Relaxed structures: GaAs/Al0.0625Ga0.9375As0.875Sb0.125 on GaAs(110)

Each layer is strained to the substrate's lattice, and an alloy is one quasirandom cell.

Bulk Al0.0625Ga0.9375As0.875Sb0.125, strained in its (110) plane (1 Al, 14 As, 15 Ga and 2 Sb atoms), relaxed in r2SCAN+rVV10:
32
Lattice="7.9917 0 0 0 11.302 0 0 0 8.1273" pbc="T T T"
Ga 3.994 0.002 1.019
Sb 5.982 4.249 1.032
As 2.018 4.26 1.032
Ga 0.088 5.734 1.011
Ga 3.915 5.76 1.026
As 2.012 9.858 1.03
As 5.977 9.857 1.033
Ga -0.001 11.231 1.104
Ga 5.981 8.459 3.047
As 0.02 1.377 3.066
As 3.978 1.377 3.064
Ga 2.004 2.831 3.054
As 0.017 7.081 3.059
As 3.981 7.083 3.061
Ga 2.013 8.484 3.061
Al 5.992 2.742 3.15
Ga 0.016 11.205 4.996
As 2.013 4.259 5.066
As 5.978 4.266 5.056
Ga 0.007 5.666 5.081
Ga 3.99 5.685 5.065
As 2.014 9.852 5.066
As 5.978 9.855 5.063
Ga 3.978 11.28 5.077
Ga 5.897 2.84 7.014
Sb 0.011 1.384 7.098
As 3.973 1.381 7.094
Ga 2.082 2.911 7.111
As 0.017 7.086 7.097
As 3.98 7.087 7.095
Ga 1.998 8.505 7.098
Ga 5.995 8.484 7.112

A superlattice of the two layers (2 Al, 60 As, 62 Ga and 4 Sb atoms), relaxed in r2SCAN:
128
Lattice="7.9917 0 0 0 11.302 0 0 0 32.2381" pbc="T T T"
Ga 3.996 0.001 0.974
As 2.017 4.265 0.988
As 5.976 4.269 1.013
Ga 0 5.656 0.971
Ga 3.996 5.69 1.003
As 2.017 9.852 0.994
As 5.975 9.853 0.989
Ga 0.001 11.217 1.092
As 0.001 1.403 3.022
As 3.996 1.404 2.98
Ga 2.001 2.819 2.976
Ga 5.992 2.818 2.986
As 0.001 7.057 2.983
As 3.995 7.058 3.02
Ga 2.005 8.461 3
Ga 5.987 8.461 2.999
As 1.996 4.222 4.988
As 5.997 4.224 4.987
Ga 0.001 5.641 4.984
Ga 3.996 5.629 5.002
As 1.996 9.885 4.99
As 5.997 9.885 4.991
Ga 0.002 11.301 5.017
Ga 3.996 11.294 4.986
As 0.001 1.403 7.01
As 3.996 1.4 6.988
Ga 1.998 2.814 6.993
Ga 5.995 2.811 6.981
As 0.002 7.056 6.985
As 3.996 7.055 6.991
Ga 1.999 8.469 6.985
Ga 5.994 8.469 6.99
As 1.999 4.23 8.992
As 5.994 4.233 8.966
Ga 0.001 5.642 8.985
Ga 3.997 5.643 8.989
As 1.999 9.875 8.989
As 5.994 9.876 8.996
Ga 0.002 11.289 9
Ga 3.996 11.292 8.991
As 3.999 1.409 10.989
As 7.99 1.411 10.988
Ga 1.999 2.822 10.997
Ga 5.994 2.828 10.96
As 3.999 7.046 10.994
As 7.99 7.046 10.994
Ga 1.999 8.452 10.982
Ga 5.994 8.463 10.998
As 1.999 4.234 13.005
As 5.994 4.233 12.957
Ga 0.002 5.65 13.01
Ga 3.995 5.649 13.007
As 1.999 9.882 12.959
As 5.995 9.88 12.998
Ga 0.008 11.285 12.971
Ga 3.99 11.286 12.982
Ga 5.995 2.745 14.886
As 0.018 1.38 14.968
As 3.979 1.379 14.991
Ga 1.997 2.825 15.008
As 0.019 7.095 15
As 3.978 7.095 14.991
Ga 1.999 8.519 14.979
Ga 5.994 8.488 15.019
Ga 0.001 0.011 16.994
Ga 3.995 0.007 17.03
As 1.995 4.233 17.027
Sb 5.997 4.224 17.003
Ga 0.086 5.733 17.028
Ga 3.911 5.72 17.006
As 1.996 9.896 17.016
As 5.996 9.896 17.028
As 0.017 1.389 19.02
As 3.979 7.088 19.022
Ga 2.005 8.5 19.04
Ga 5.985 8.475 19.029
As 3.977 1.39 19.067
Ga 2 2.84 19.057
Al 5.992 2.754 19.145
As 0.015 7.091 19.06
As 5.974 4.28 21.049
Ga 3.988 5.706 21.042
As 5.975 9.862 21.048
Ga 0.014 11.211 20.951
As 2.014 4.275 21.057
Ga 0.005 5.676 21.075
As 2.015 9.859 21.052
Ga 3.978 11.291 21.07
Ga 5.894 2.854 23.009
Sb 0.007 1.391 23.062
As 3.972 1.394 23.083
Ga 2.077 2.921 23.094
As 0.015 7.094 23.087
As 3.982 7.096 23.079
Ga 1.997 8.511 23.086
Ga 5.995 8.494 23.094
Ga 3.995 0.013 25.129
As 2.018 4.268 25.141
Ga 0.088 5.742 25.124
Ga 3.918 5.766 25.136
As 2.012 9.871 25.141
As 5.977 9.869 25.137
Sb 5.984 4.251 25.169
Ga 7.99 11.243 25.205
Ga 5.98 8.47 27.148
As 0.022 1.378 27.177
As 3.976 1.382 27.174
Ga 2.003 2.836 27.157
As 0.018 7.095 27.166
As 3.977 7.097 27.166
Ga 2.009 8.506 27.178
Al 5.993 2.741 27.293
Ga 0.01 11.221 29.122
As 2.013 4.264 29.158
As 5.979 4.265 29.204
Ga 0.003 5.666 29.172
Ga 3.993 5.685 29.157
As 2.015 9.859 29.201
As 5.978 9.862 29.162
Ga 3.987 11.296 29.19
As 3.998 1.417 31.198
Sb 7.987 1.412 31.225
Ga 2.084 2.909 31.195
Ga 5.904 2.919 31.233
As 3.999 7.056 31.199
As 7.989 7.056 31.194
Ga 1.998 8.461 31.21
Ga 5.994 8.475 31.191
